Relaxed structures from a DFT study of F on O's site at the prismatic stacking fault on (11-20) in ZnO (P63mc)

They can include metastable forms and reference structures, such as a clean host or a free molecule. Learned potentials proposed many of the starting structures, and made any amorphous part.

A guest at one site (FO119Zn120, charge +1), relaxed in r2SCAN:
240
Lattice="10.4233 0 0 0 11.2085 0 -2.6058 0 24.4823" pbc="T T T"
Zn 0.018 0.933 0.69
O 3.252 0.931 0.692
Zn 5.23 0.933 0.686
O 8.464 0.932 0.693
O 0.646 4.67 0.696
Zn 2.624 4.668 0.689
O 5.858 4.671 0.693
Zn 7.836 4.67 0.689
Zn 0.018 6.537 0.689
O 3.252 6.535 0.692
Zn 5.23 6.538 0.686
O 8.464 6.537 0.693
O 0.646 10.274 0.696
Zn 2.624 10.271 0.689
O 5.857 10.274 0.693
Zn 7.835 10.273 0.689
O 0.641 1.866 2.316
Zn 2.619 1.865 2.3
O 5.854 1.868 2.31
Zn 7.832 1.867 2.302
Zn 0.014 3.734 2.305
O 3.247 3.732 2.313
Zn 5.226 3.735 2.301
O 8.46 3.734 2.312
O 0.641 7.47 2.314
Zn 2.619 7.468 2.301
O 5.853 7.471 2.31
Zn 7.831 7.471 2.303
Zn 0.014 9.337 2.305
O 3.247 9.336 2.314
Zn 5.225 9.337 2.301
O 8.459 9.338 2.312
Zn 0.006 0.928 3.92
O 3.242 0.926 3.926
Zn 5.221 0.929 3.911
O 8.453 0.932 3.929
O 0.637 4.664 3.935
Zn 2.614 4.666 3.92
O 5.847 4.667 3.929
Zn 7.825 4.67 3.918
Zn 0.007 6.532 3.919
O 3.242 6.533 3.929
Zn 5.22 6.534 3.915
O 8.453 6.536 3.929
O 0.635 10.27 3.935
Zn 2.612 10.268 3.92
O 5.846 10.271 3.93
Zn 7.824 10.273 3.917
Zn 2.605 1.863 5.517
O 5.836 1.863 5.545
Zn 7.815 1.872 5.527
Zn 0 3.728 5.538
Zn 5.212 3.732 5.532
O 8.446 3.735 5.549
Zn 2.603 7.474 5.526
O 5.841 7.469 5.544
Zn 7.819 7.473 5.533
Zn -0.003 9.329 5.535
Zn 5.209 9.332 5.531
O 8.443 9.342 5.549
O 0.63 1.858 5.558
O 3.232 3.728 5.555
O 0.627 7.464 5.552
O 3.23 9.342 5.559
Zn -0.025 0.913 7.145
Zn 5.208 0.914 7.133
Zn 2.596 4.691 7.14
Zn 7.81 4.681 7.146
Zn 5.213 6.531 7.145
Zn 7.8 10.278 7.146
O 3.228 0.925 7.169
O 8.428 0.938 7.163
O 0.623 4.652 7.172
O 5.833 4.663 7.159
Zn -0.012 6.52 7.151
O 3.234 6.544 7.155
O 8.438 6.545 7.163
O 0.612 10.262 7.173
Zn 2.581 10.269 7.156
O 5.823 10.262 7.167
Zn 2.552 1.953 8.647
O 0.622 1.845 8.792
O 5.816 1.87 8.763
Zn 7.82 1.888 8.765
Zn -0.015 3.735 8.795
O 8.437 3.747 8.778
O 3.232 3.753 8.788
Zn 5.213 3.756 8.783
O 0.627 7.461 8.776
Zn 2.6 7.453 8.765
O 5.829 7.464 8.778
Zn 7.806 7.468 8.783
Zn -0.029 9.315 8.772
Zn 5.205 9.326 8.779
O 8.425 9.345 8.777
O 3.22 9.352 8.8
Zn -0.024 0.952 10.374
Zn 5.429 0.995 10.381
O 8.426 0.987 10.382
F 3.275 1.109 10.398
O 0.646 4.61 10.387
O 5.856 4.61 10.389
Zn 7.828 4.643 10.38
Zn 2.611 4.657 10.384
Zn 0.007 6.572 10.376
O 3.248 6.623 10.391
Zn 5.223 6.575 10.381
O 8.462 6.602 10.385
O 0.618 10.191 10.398
O 5.833 10.229 10.383
Zn 7.823 10.215 10.378
Zn 2.538 9.971 10.451
O 0.622 0.99 12.239
O 3.256 4.614 12.246
O 8.464 4.612 12.247
O 0.645 6.608 12.245
O 5.861 6.608 12.245
O 3.237 10.237 12.213
O 5.838 0.997 12.256
Zn 7.832 0.966 12.276
Zn 0.009 4.646 12.26
Zn 5.227 4.649 12.263
Zn 2.612 6.563 12.268
Zn 7.832 6.574 12.259
Zn -0.042 10.229 12.271
Zn 5.238 10.238 12.261
O 8.425 10.212 12.251
Zn 2.535 0.867 12.407
Zn 2.605 3.739 13.848
Zn -0.004 7.483 13.849
O 3.237 7.473 13.849
O 0.631 9.359 13.847
Zn -0.017 1.896 13.859
O 3.237 1.864 13.866
Zn 5.213 1.898 13.869
O 8.436 1.863 13.858
O 0.631 3.749 13.851
Zn 7.817 3.74 13.852
O 5.841 3.755 13.857
Zn 5.215 7.475 13.852
O 8.444 7.468 13.856
Zn 2.601 9.319 13.868
Zn 7.798 9.323 13.867
O 5.818 9.356 13.855
O 0.625 0.948 15.46
Zn 2.598 0.938 15.513
O 5.835 0.948 15.47
Zn 7.811 0.927 15.492
Zn 0 4.688 15.482
O 3.234 4.668 15.465
Zn 5.21 4.688 15.487
O 8.448 4.666 15.468
Zn 2.604 6.532 15.483
Zn 7.817 6.53 15.485
O 0.629 6.553 15.464
O 5.84 6.552 15.47
Zn -0.008 10.29 15.483
O 3.227 10.28 15.455
Zn 5.205 10.293 15.492
O 8.44 10.271 15.465
Zn 0.004 1.878 17.096
O 3.243 1.877 17.096
Zn 5.221 1.88 17.104
O 8.451 1.869 17.086
O 0.634 3.744 17.082
Zn 2.612 3.745 17.098
O 5.847 3.745 17.086
Zn 7.825 3.739 17.097
Zn 0.006 7.481 17.094
O 3.24 7.478 17.08
Zn 5.218 7.481 17.098
O 8.452 7.475 17.084
O 0.633 9.35 17.079
Zn 2.61 9.343 17.094
O 5.844 9.349 17.084
Zn 7.823 9.34 17.099
O 0.639 0.939 18.7
Zn 2.617 0.938 18.72
O 5.853 0.938 18.706
Zn 7.831 0.936 18.715
O -1.965 4.674 18.704
Zn 0.013 4.676 18.711
O 3.247 4.678 18.704
Zn 5.225 4.677 18.714
O 0.641 6.544 18.7
Zn 2.618 6.545 18.71
O 5.852 6.544 18.703
Zn 7.831 6.541 18.712
O -1.966 10.277 18.703
Zn 0.012 10.279 18.711
O 3.245 10.279 18.699
Zn 5.224 10.28 18.715
O -1.961 1.872 20.324
Zn 0.017 1.872 20.326
O 3.251 1.874 20.325
Zn 5.23 1.872 20.33
O 0.645 3.739 20.32
Zn 2.623 3.741 20.326
O 5.857 3.739 20.322
Zn 7.835 3.739 20.328
O -1.961 7.476 20.322
Zn 0.017 7.475 20.325
O 3.251 7.478 20.32
Zn 5.229 7.476 20.328
O 0.645 9.343 20.319
Zn 2.623 9.344 20.325
O 5.856 9.343 20.321
Zn 7.835 9.343 20.328
O 0.647 0.935 21.938
Zn 2.625 0.936 21.943
O 5.86 0.935 21.94
Zn 7.838 0.936 21.943
O -1.958 4.673 21.941
Zn 0.02 4.672 21.941
O 3.253 4.674 21.94
Zn 5.232 4.672 21.943
O 0.647 6.539 21.938
Zn 2.625 6.541 21.939
O 5.859 6.539 21.939
Zn 7.837 6.54 21.942
O -1.958 10.277 21.941
Zn 0.02 10.275 21.941
O 3.253 10.278 21.938
Zn 5.231 10.276 21.943
O -1.958 1.869 23.561
Zn 0.02 1.868 23.555
O 3.254 1.87 23.558
Zn 5.232 1.869 23.557
O 0.648 3.735 23.557
Zn 2.626 3.738 23.555
O 5.86 3.736 23.558
Zn 7.838 3.737 23.557
O -1.958 7.474 23.559
Zn 0.02 7.472 23.555
O 3.254 7.474 23.557
Zn 5.232 7.473 23.556
O 0.648 9.339 23.557
Zn 2.626 9.341 23.554
O 5.86 9.34 23.558
Zn 7.838 9.341 23.557

A guest at one site (FO119Zn120, charge +1), relaxed in r2SCAN:
240
Lattice="10.4233 0 0 0 11.2085 0 -2.6058 0 24.4823" pbc="T T T"
Zn 0.012 0.93 0.684
O 3.246 0.927 0.69
Zn 5.224 0.93 0.681
O 8.458 0.93 0.693
O 0.64 4.669 0.696
Zn 2.617 4.668 0.676
O 5.853 4.67 0.69
Zn 7.83 4.67 0.682
Zn 0.012 6.537 0.687
O 3.246 6.534 0.696
Zn 5.224 6.537 0.683
O 8.458 6.536 0.695
O 0.64 10.272 0.697
Zn 2.618 10.269 0.683
O 5.852 10.272 0.693
Zn 7.83 10.272 0.685
O 0.631 1.866 2.313
Zn 2.608 1.861 2.291
O 5.844 1.865 2.308
Zn 7.822 1.866 2.296
Zn 0.002 3.733 2.299
O 3.24 3.728 2.302
Zn 5.219 3.731 2.29
O 8.449 3.734 2.311
O 0.633 7.468 2.317
Zn 2.61 7.469 2.3
O 5.844 7.469 2.312
Zn 7.822 7.471 2.3
Zn 0.005 9.336 2.301
O 3.239 9.335 2.312
Zn 5.218 9.337 2.298
O 8.451 9.337 2.312
Zn -0.008 0.925 3.911
O 3.229 0.934 3.925
Zn 5.208 0.927 3.907
O 8.44 0.933 3.927
O 0.624 4.665 3.935
Zn 2.599 4.668 3.886
O 5.829 4.668 3.923
Zn 7.808 4.674 3.906
Zn -0.006 6.535 3.921
O 3.226 6.532 3.937
Zn 5.206 6.537 3.914
O 8.441 6.537 3.932
O 0.624 10.269 3.933
Zn 2.601 10.275 3.909
O 5.837 10.271 3.927
Zn 7.815 10.273 3.916
O 0.607 1.863 5.548
Zn 2.578 1.86 5.518
O 5.82 1.861 5.544
Zn 7.798 1.864 5.528
Zn -0.037 3.721 5.522
O 3.219 3.729 5.542
Zn 5.202 3.724 5.515
O 8.416 3.738 5.544
Zn 2.593 7.496 5.524
O 5.823 7.465 5.546
Zn 7.802 7.479 5.531
Zn -0.013 9.334 5.538
O 3.228 9.349 5.544
Zn 5.208 9.337 5.531
O 8.434 9.342 5.549
O 0.618 7.463 5.557
Zn 2.509 4.783 6.975
Zn -0.039 0.91 7.138
Zn 5.198 0.908 7.137
Zn 7.797 4.693 7.133
Zn 2.586 10.266 7.147
O 3.216 0.945 7.152
O 8.416 0.937 7.158
O 0.592 4.661 7.166
O 5.797 4.667 7.151
Zn -0.042 6.548 7.164
Zn 5.197 6.549 7.157
O 3.215 6.557 7.176
O 8.413 6.551 7.168
O 0.614 10.266 7.167
O 5.82 10.259 7.165
Zn 7.797 10.272 7.156
Zn 2.526 1.687 8.787
O 5.812 1.845 8.77
O 0.602 1.863 8.77
Zn 7.81 1.851 8.785
Zn -0.053 3.722 8.778
Zn 5.398 3.723 8.779
O 8.394 3.745 8.771
F 3.211 3.75 8.772
O 0.614 7.462 8.784
Zn 2.586 7.501 8.801
O 5.822 7.464 8.784
Zn 7.801 7.489 8.797
Zn -0.012 9.339 8.797
Zn 5.205 9.338 8.797
O 3.224 9.363 8.787
O 8.436 9.352 8.782
Zn -0.009 0.972 10.394
O 3.259 1.033 10.401
Zn 5.232 0.969 10.398
O 8.452 0.999 10.387
O 0.628 4.588 10.369
O 5.834 4.614 10.392
Zn 7.829 4.641 10.395
Zn -0.005 6.586 10.389
O 3.241 6.577 10.377
Zn 5.22 6.586 10.391
O 8.454 6.595 10.386
O 0.652 10.229 10.382
Zn 2.62 10.231 10.406
O 5.853 10.22 10.39
Zn 7.825 10.237 10.389
Zn 2.539 4.699 10.479
O 0.649 1.004 12.247
O 0.663 6.589 12.238
O 5.856 6.601 12.248
O 8.472 10.217 12.247
Zn 2.615 0.972 12.282
O 5.865 1 12.255
Zn 7.834 0.965 12.273
Zn 0 4.643 12.274
O 3.266 4.616 12.271
Zn 5.235 4.645 12.286
O 8.46 4.612 12.25
Zn 2.636 6.598 12.287
Zn 7.828 6.578 12.269
Zn 0.018 10.249 12.265
O 3.263 10.228 12.252
Zn 5.237 10.247 12.274
Zn 0.012 7.482 13.847
O 0.641 9.349 13.85
Zn 0.007 1.88 13.858
O 3.245 1.864 13.865
Zn 5.221 1.88 13.861
O 8.456 1.86 13.86
O 0.637 3.749 13.854
Zn 2.61 3.726 13.874
O 5.852 3.747 13.866
Zn 7.826 3.724 13.862
O 3.251 7.479 13.866
Zn 5.229 7.489 13.863
O 8.46 7.464 13.854
Zn 2.616 9.346 13.861
Zn 7.832 9.334 13.854
O 5.856 9.353 13.86
O 0.638 0.942 15.468
Zn 2.613 0.927 15.492
O 5.85 0.944 15.473
Zn 7.826 0.924 15.487
Zn 0.008 4.684 15.486
O 3.244 4.67 15.476
Zn 5.22 4.684 15.492
O 8.456 4.665 15.47
O 0.638 6.549 15.462
Zn 2.613 6.533 15.491
O 5.852 6.548 15.471
Zn 7.828 6.53 15.484
Zn 0.009 10.285 15.481
O 3.246 10.273 15.473
Zn 5.222 10.288 15.488
O 8.457 10.268 15.469
Zn 0.015 1.872 17.095
O 3.25 1.87 17.091
Zn 5.228 1.873 17.098
O 8.461 1.867 17.088
O 0.643 3.74 17.085
Zn 2.621 3.736 17.1
O 5.856 3.74 17.09
Zn 7.834 3.734 17.097
Zn 0.016 7.477 17.092
O 3.251 7.474 17.089
Zn 5.229 7.478 17.098
O 8.462 7.471 17.086
O 0.644 9.344 17.083
Zn 2.622 9.34 17.098
O 5.856 9.344 17.088
Zn 7.834 9.338 17.095
O 0.648 0.934 18.703
Zn 2.625 0.934 18.712
O 5.86 0.935 18.707
Zn 7.837 0.933 18.711
O -1.958 4.671 18.706
Zn 0.019 4.672 18.709
O 3.254 4.673 18.708
Zn 5.232 4.673 18.713
O 0.647 6.54 18.702
Zn 2.625 6.539 18.712
O 5.86 6.54 18.706
Zn 7.838 6.538 18.71
O -1.958 10.274 18.705
Zn 0.02 10.276 18.708
O 3.254 10.276 18.707
Zn 5.232 10.276 18.712
O -1.956 1.869 20.324
Zn 0.021 1.868 20.323
O 3.256 1.87 20.324
Zn 5.233 1.868 20.325
O 0.649 3.735 20.321
Zn 2.627 3.736 20.325
O 5.862 3.735 20.324
Zn 7.839 3.736 20.324
O -1.956 7.473 20.324
Zn 0.022 7.472 20.323
O 3.256 7.474 20.324
Zn 5.233 7.473 20.326
O 0.649 9.339 20.321
Zn 2.627 9.341 20.324
O 5.862 9.34 20.324
Zn 7.839 9.34 20.324
O 0.649 0.931 21.938
Zn 2.627 0.933 21.937
O 5.861 0.932 21.941
Zn 7.838 0.933 21.938
O -1.957 4.67 21.942
Zn 0.02 4.669 21.935
O 3.255 4.671 21.94
Zn 5.233 4.67 21.939
O 0.648 6.536 21.94
Zn 2.626 6.538 21.938
O 5.861 6.537 21.942
Zn 7.838 6.538 21.939
O -1.957 10.274 21.942
Zn 0.021 10.272 21.937
O 3.255 10.275 21.941
Zn 5.233 10.273 21.939
Zn 0.017 1.865 23.549
Zn 2.624 3.734 23.549
O -1.96 1.867 23.56
O 3.252 1.868 23.558
Zn 5.229 1.866 23.552
O 0.646 3.732 23.554
O 5.858 3.733 23.558
Zn 7.835 3.734 23.552
O -1.96 7.471 23.561
Zn 0.018 7.47 23.552
O 3.252 7.472 23.559
Zn 5.229 7.471 23.553
O 0.646 9.336 23.557
Zn 2.624 9.339 23.551
O 5.858 9.338 23.559
Zn 7.835 9.338 23.553

A guest at one site (FO119Zn120, charge +1), relaxed in r2SCAN:
240
Lattice="10.4233 0 0 0 11.2085 0 -2.6058 0 24.4823" pbc="T T T"
Zn 0.019 0.933 0.697
O 3.253 0.93 0.694
Zn 5.231 0.933 0.701
O 8.464 0.932 0.694
O 0.647 4.67 0.691
Zn 2.624 4.668 0.698
O 5.858 4.67 0.694
Zn 7.836 4.669 0.699
Zn 0.019 6.537 0.696
O 3.253 6.534 0.693
Zn 5.231 6.537 0.7
O 8.464 6.536 0.693
O 0.647 10.274 0.691
Zn 2.624 10.272 0.7
O 5.859 10.274 0.694
Zn 7.836 10.273 0.699
O 0.649 1.868 2.309
Zn 2.627 1.867 2.314
O 5.861 1.868 2.312
Zn 7.839 1.867 2.314
Zn 0.021 3.735 2.312
O 3.255 3.734 2.31
Zn 5.233 3.735 2.314
O 8.467 3.735 2.311
O 0.649 7.472 2.308
Zn 2.627 7.47 2.312
O 5.861 7.472 2.311
Zn 7.839 7.471 2.313
Zn 0.021 9.339 2.311
O 3.255 9.337 2.311
Zn 5.233 9.339 2.314
O 8.467 9.339 2.311
Zn 0.021 0.932 3.925
O 3.255 0.933 3.928
Zn 5.233 0.932 3.928
O 8.467 0.933 3.93
O 0.649 4.669 3.928
Zn 2.627 4.67 3.926
O 5.861 4.669 3.929
Zn 7.839 4.67 3.928
Zn 0.021 6.536 3.924
O 3.256 6.537 3.927
Zn 5.233 6.536 3.927
O 8.467 6.537 3.929
O 0.649 10.274 3.927
Zn 2.627 10.274 3.926
O 5.861 10.273 3.929
Zn 7.839 10.274 3.927
O 0.648 1.866 5.545
Zn 2.626 1.871 5.54
O 5.86 1.865 5.547
Zn 7.837 1.871 5.543
Zn 0.02 3.733 5.541
O 3.254 3.737 5.546
Zn 5.232 3.732 5.542
O 8.465 3.738 5.549
O 0.648 7.47 5.544
Zn 2.626 7.474 5.54
O 5.86 7.469 5.547
Zn 7.838 7.474 5.542
Zn 0.02 9.336 5.539
O 3.253 9.341 5.546
Zn 5.231 9.336 5.541
O 8.465 9.342 5.548
Zn 0.013 0.925 7.148
Zn 2.621 4.679 7.15
Zn 0.015 6.524 7.146
Zn 2.62 10.285 7.148
O 3.25 0.941 7.163
Zn 5.226 0.924 7.151
O 8.461 0.941 7.168
O 0.645 4.66 7.165
O 5.857 4.661 7.165
Zn 7.832 4.679 7.154
O 3.252 6.543 7.161
Zn 5.227 6.526 7.15
O 8.463 6.544 7.165
O 0.644 10.269 7.162
O 5.856 10.268 7.164
Zn 7.831 10.285 7.151
O 0.647 1.859 8.777
Zn 2.623 1.88 8.776
O 5.859 1.859 8.777
Zn 7.835 1.879 8.784
Zn 0.018 3.727 8.783
O 3.255 3.744 8.775
Zn 5.231 3.727 8.782
O 8.466 3.745 8.781
O 0.651 7.465 8.768
Zn 2.627 7.48 8.775
O 5.861 7.463 8.774
Zn 7.836 7.48 8.781
Zn 0.016 9.327 8.77
O 3.254 9.348 8.772
Zn 5.229 9.328 8.777
O 8.465 9.348 8.777
Zn 0.023 0.946 10.349
O 3.262 0.99 10.38
Zn 5.232 0.961 10.358
O 8.48 0.995 10.392
O 0.664 4.615 10.386
Zn 2.634 4.642 10.361
O 5.878 4.61 10.386
Zn 7.847 4.639 10.37
Zn 0.028 6.576 10.354
O 3.273 6.599 10.38
Zn 5.244 6.571 10.364
O 8.483 6.599 10.389
O 0.659 10.207 10.382
Zn 2.632 10.236 10.359
O 5.871 10.214 10.384
Zn 7.841 10.24 10.362
Zn 2.633 0.961 12.235
O 5.847 0.991 12.248
Zn 7.807 0.957 12.24
O 3.256 4.613 12.244
Zn 5.226 4.642 12.24
Zn 0.021 4.675 12.242
O 0.662 6.615 12.238
Zn 2.635 6.58 12.237
O 5.867 6.6 12.247
Zn 7.835 6.577 12.245
Zn 0.003 10.219 12.229
O 3.253 10.214 12.244
Zn 5.223 10.23 12.237
O 0.658 0.969 12.25
O 8.478 4.609 12.255
O 8.461 10.216 12.251
Zn -0.085 1.986 13.653
O 3.206 1.867 13.85
Zn 5.204 1.89 13.822
Zn 7.789 3.749 13.839
Zn 2.606 3.751 13.835
Zn -0.006 7.47 13.827
Zn 5.204 7.472 13.836
Zn 2.606 9.321 13.823
Zn 7.789 9.324 13.824
O 8.424 1.859 13.86
O 0.623 3.761 13.863
O 5.821 3.751 13.857
O 3.227 7.46 13.856
O 8.444 7.468 13.858
O 5.822 9.349 13.854
O 0.625 9.358 13.851
F 0.597 0.945 15.47
Zn 2.776 0.924 15.473
O 5.785 0.945 15.469
Zn 7.763 0.927 15.471
Zn -0.032 4.703 15.475
O 3.211 4.665 15.471
Zn 5.188 4.691 15.474
O 8.422 4.664 15.47
Zn 2.588 6.534 15.473
Zn 7.797 6.536 15.473
O 0.609 6.56 15.47
O 5.823 6.551 15.47
Zn -0.088 10.111 15.471
O 3.195 10.258 15.468
Zn 5.195 10.266 15.472
O 8.411 10.277 15.468
O 3.193 1.869 17.093
Zn 5.195 1.883 17.109
O 8.414 1.862 17.077
O 0.611 3.749 17.077
O 5.81 3.744 17.086
Zn 7.78 3.75 17.09
Zn 2.596 3.753 17.096
Zn -0.016 7.466 17.105
O 3.215 7.467 17.086
Zn 5.194 7.47 17.095
O 8.432 7.476 17.084
Zn 2.596 9.328 17.107
O 5.81 9.345 17.087
Zn 7.781 9.332 17.105
O 0.613 9.355 17.093
Zn -0.086 1.966 17.25
O 0.616 0.928 18.703
Zn 2.599 0.926 18.732
O 5.814 0.937 18.706
Zn 7.785 0.925 18.724
O -1.986 4.666 18.697
Zn -0.01 4.692 18.727
O 3.221 4.669 18.708
Zn 5.199 4.678 18.722
O 0.624 6.547 18.709
Zn 2.604 6.54 18.721
O 5.831 6.542 18.704
Zn 7.807 6.538 18.713
Zn -0.024 10.268 18.731
O 3.217 10.272 18.707
Zn 5.195 10.272 18.722
O 8.427 10.275 18.701
O -1.979 1.866 20.313
O 3.226 1.868 20.326
Zn 5.205 1.873 20.343
O 0.623 3.731 20.315
Zn 2.603 3.737 20.339
O 5.838 3.736 20.321
Zn 7.815 3.736 20.331
O -1.979 7.471 20.318
Zn -0.003 7.474 20.342
O 3.234 7.473 20.325
Zn 5.212 7.473 20.336
O 0.626 9.342 20.324
Zn 2.605 9.337 20.342
O 5.837 9.341 20.322
Zn 7.813 9.336 20.337
Zn -0.004 1.866 20.358
O 0.636 0.928 21.945
O 5.845 0.933 21.94
Zn 7.822 0.933 21.949
O -1.97 4.668 21.935
O 3.24 4.669 21.941
O 0.636 6.534 21.94
O 5.847 6.537 21.94
Zn 7.824 6.536 21.949
O -1.972 10.275 21.937
O 3.241 10.274 21.942
Zn 2.615 0.931 21.959
Zn 0.007 4.668 21.951
Zn 5.219 4.671 21.952
Zn 2.614 6.537 21.953
Zn 0.005 10.27 21.958
Zn 5.218 10.274 21.954
O -1.965 1.868 23.554
Zn 0.013 1.867 23.572
O 3.248 1.869 23.56
Zn 5.226 1.868 23.569
O 0.642 3.733 23.555
Zn 2.62 3.736 23.568
O 5.853 3.735 23.557
Zn 7.831 3.736 23.564
O -1.964 7.472 23.554
Zn 0.014 7.468 23.567
O 3.248 7.472 23.559
Zn 5.226 7.471 23.567
O 0.642 9.335 23.559
Zn 2.62 9.338 23.569
O 5.854 9.338 23.558
Zn 7.831 9.338 23.565

A guest at one site (FO119Zn120, charge +1), relaxed in r2SCAN:
240
Lattice="10.4233 0 0 0 11.2085 0 -2.6058 0 24.4823" pbc="T T T"
Zn -0.005 0.929 0.678
O 3.231 0.935 0.69
Zn 5.21 0.931 0.674
O 8.442 0.935 0.693
O 0.626 4.668 0.702
Zn 2.602 4.669 0.656
O 5.832 4.671 0.689
Zn 7.81 4.675 0.673
Zn -0.003 6.539 0.685
O 3.228 6.533 0.701
Zn 5.208 6.54 0.677
O 8.443 6.538 0.695
O 0.626 10.273 0.697
Zn 2.603 10.276 0.673
O 5.839 10.275 0.69
Zn 7.818 10.274 0.68
O 0.609 1.869 2.314
Zn 2.581 1.862 2.284
O 5.822 1.867 2.309
Zn 7.8 1.865 2.294
Zn -0.033 3.728 2.291
O 3.222 3.73 2.312
Zn 5.205 3.73 2.284
O 8.42 3.738 2.31
O 0.62 7.469 2.319
Zn 2.595 7.494 2.288
O 5.826 7.472 2.308
Zn 7.805 7.479 2.294
Zn -0.011 9.341 2.303
O 3.229 9.349 2.306
Zn 5.209 9.343 2.295
O 8.436 9.343 2.312
Zn 2.517 4.77 3.762
Zn -0.037 0.927 3.91
O 3.218 0.947 3.92
Zn 5.201 0.923 3.908
O 8.416 0.937 3.927
O 0.595 4.667 3.937
O 5.799 4.674 3.921
Zn 7.801 4.684 3.906
O 8.415 6.545 3.93
Zn -0.037 6.555 3.927
O 3.216 6.552 3.938
Zn 5.201 6.558 3.921
O 0.614 10.279 3.931
Zn 2.589 10.265 3.91
O 5.82 10.271 3.928
Zn 7.799 10.269 3.922
Zn 2.517 1.693 5.546
O 0.592 1.874 5.548
O 5.799 1.856 5.547
Zn 7.801 1.852 5.546
Zn -0.054 3.735 5.547
F 3.198 3.745 5.549
Zn 5.388 3.734 5.546
O 8.388 3.743 5.548
O 0.603 7.471 5.548
Zn 2.575 7.5 5.547
O 5.816 7.471 5.548
Zn 7.794 7.486 5.547
Zn -0.02 9.345 5.547
Zn 5.194 9.343 5.546
O 8.427 9.349 5.548
O 3.213 9.36 5.548
Zn -0.038 0.917 7.179
Zn 5.201 0.914 7.18
O 8.418 0.942 7.166
O 3.22 0.952 7.171
O 0.597 4.661 7.157
O 5.801 4.668 7.172
Zn 7.801 4.693 7.183
Zn -0.038 6.546 7.164
Zn 5.201 6.549 7.17
O 3.219 6.559 7.156
O 8.417 6.552 7.165
O 0.616 10.273 7.163
Zn 2.589 10.273 7.18
O 5.822 10.264 7.165
Zn 7.799 10.278 7.168
Zn 2.516 4.781 7.329
O 0.622 1.86 8.774
Zn 2.591 1.868 8.817
O 5.835 1.858 8.778
Zn 7.811 1.872 8.808
Zn -0.023 3.719 8.812
O 3.234 3.736 8.775
Zn 5.215 3.72 8.817
O 8.433 3.745 8.778
O 0.633 7.461 8.771
Zn 2.606 7.502 8.818
O 5.839 7.464 8.782
Zn 7.815 7.487 8.81
Zn 0 9.333 8.801
Zn 5.22 9.335 8.808
O 3.242 9.357 8.784
O 8.449 9.351 8.777
Zn 0.024 0.966 10.392
O 3.269 0.997 10.389
Zn 5.239 0.968 10.396
O 8.479 0.994 10.387
O 0.664 4.609 10.377
Zn 2.631 4.621 10.411
O 5.87 4.611 10.388
Zn 7.839 4.636 10.395
Zn 0.027 6.575 10.386
O 3.265 6.583 10.378
Zn 5.237 6.574 10.393
O 8.481 6.594 10.384
O 0.664 10.215 10.383
Zn 2.632 10.243 10.397
O 5.877 10.218 10.389
Zn 7.847 10.239 10.391
O 0.672 0.993 12.248
O 8.488 4.61 12.249
O 0.673 6.596 12.244
O 5.883 6.598 12.249
O 8.49 10.214 12.249
Zn 2.641 0.965 12.272
O 5.883 0.995 12.252
Zn 7.853 0.965 12.269
Zn 0.034 4.639 12.264
O 3.28 4.608 12.255
Zn 5.251 4.64 12.273
Zn 2.643 6.57 12.265
Zn 7.854 6.572 12.266
Zn 0.036 10.241 12.266
O 3.279 10.215 12.251
Zn 5.25 10.242 12.27
Zn 0.024 1.877 13.849
Zn 0.026 7.48 13.847
O 3.261 1.859 13.861
Zn 5.237 1.878 13.853
O 8.473 1.859 13.859
O 0.654 3.744 13.854
Zn 2.629 3.724 13.856
O 5.868 3.744 13.861
Zn 7.843 3.725 13.852
O 3.261 7.462 13.855
Zn 5.237 7.482 13.852
O 8.473 7.463 13.857
O 0.655 9.347 13.856
Zn 2.631 9.33 13.851
O 5.868 9.348 13.859
Zn 7.843 9.33 13.851
O 0.649 0.939 15.468
Zn 2.624 0.921 15.481
O 5.861 0.94 15.471
Zn 7.836 0.922 15.48
Zn 0.018 4.68 15.477
O 3.255 4.663 15.471
Zn 5.231 4.68 15.481
O 8.467 4.662 15.47
O 0.649 6.544 15.467
Zn 2.624 6.527 15.478
O 5.861 6.545 15.469
Zn 7.836 6.527 15.479
Zn 0.019 10.283 15.477
O 3.255 10.266 15.469
Zn 5.231 10.284 15.48
O 8.467 10.266 15.47
Zn 0.021 1.869 17.087
O 3.256 1.865 17.087
Zn 5.234 1.87 17.089
O 8.467 1.865 17.087
O 0.65 3.736 17.084
Zn 2.627 3.731 17.089
O 5.862 3.737 17.088
Zn 7.839 3.732 17.089
Zn 0.022 7.474 17.087
O 3.256 7.469 17.085
Zn 5.234 7.474 17.089
O 8.467 7.468 17.087
O 0.65 9.34 17.085
Zn 2.627 9.335 17.088
O 5.862 9.341 17.087
Zn 7.839 9.336 17.089
O 0.649 0.932 18.703
Zn 2.627 0.931 18.703
O 5.861 0.933 18.705
Zn 7.839 0.931 18.704
O -1.957 4.669 18.706
Zn 0.021 4.67 18.7
O 3.255 4.669 18.704
Zn 5.233 4.67 18.704
O 0.649 6.537 18.704
Zn 2.627 6.536 18.702
O 5.861 6.537 18.705
Zn 7.839 6.536 18.704
O -1.957 10.272 18.706
Zn 0.021 10.273 18.702
O 3.255 10.273 18.704
Zn 5.233 10.274 18.704
O -1.959 1.867 20.324
Zn 0.018 1.865 20.314
O 3.252 1.867 20.322
Zn 5.23 1.867 20.317
O 0.646 3.733 20.32
Zn 2.625 3.734 20.315
O 5.859 3.734 20.323
Zn 7.836 3.734 20.318
O -1.959 7.471 20.325
Zn 0.018 7.47 20.317
O 3.252 7.471 20.322
Zn 5.23 7.472 20.317
O 0.647 9.337 20.321
Zn 2.624 9.338 20.316
O 5.858 9.338 20.323
Zn 7.836 9.338 20.318
O 0.642 0.929 21.938
Zn 2.62 0.931 21.929
O 5.853 0.932 21.94
Zn 7.831 0.932 21.932
O -1.965 4.67 21.944
Zn 0.012 4.669 21.925
O 3.248 4.671 21.937
Zn 5.226 4.67 21.93
O 0.641 6.535 21.942
Zn 2.62 6.538 21.93
O 5.853 6.537 21.942
Zn 7.831 6.538 21.934
O -1.964 10.273 21.943
Zn 0.013 10.27 21.929
O 3.248 10.273 21.939
Zn 5.226 10.273 21.932
Zn 0.004 1.863 23.539
Zn 5.218 1.867 23.545
Zn 2.615 3.733 23.539
Zn 7.822 3.735 23.548
Zn 0.006 7.47 23.546
Zn 5.218 7.473 23.547
Zn 2.614 9.339 23.545
Zn 7.824 9.338 23.549
O -1.973 1.868 23.56
O 3.24 1.868 23.556
O 0.636 3.73 23.552
O 5.845 3.735 23.559
O -1.971 7.47 23.563
O 3.24 7.471 23.557
O 0.635 9.336 23.558
O 5.847 9.339 23.559
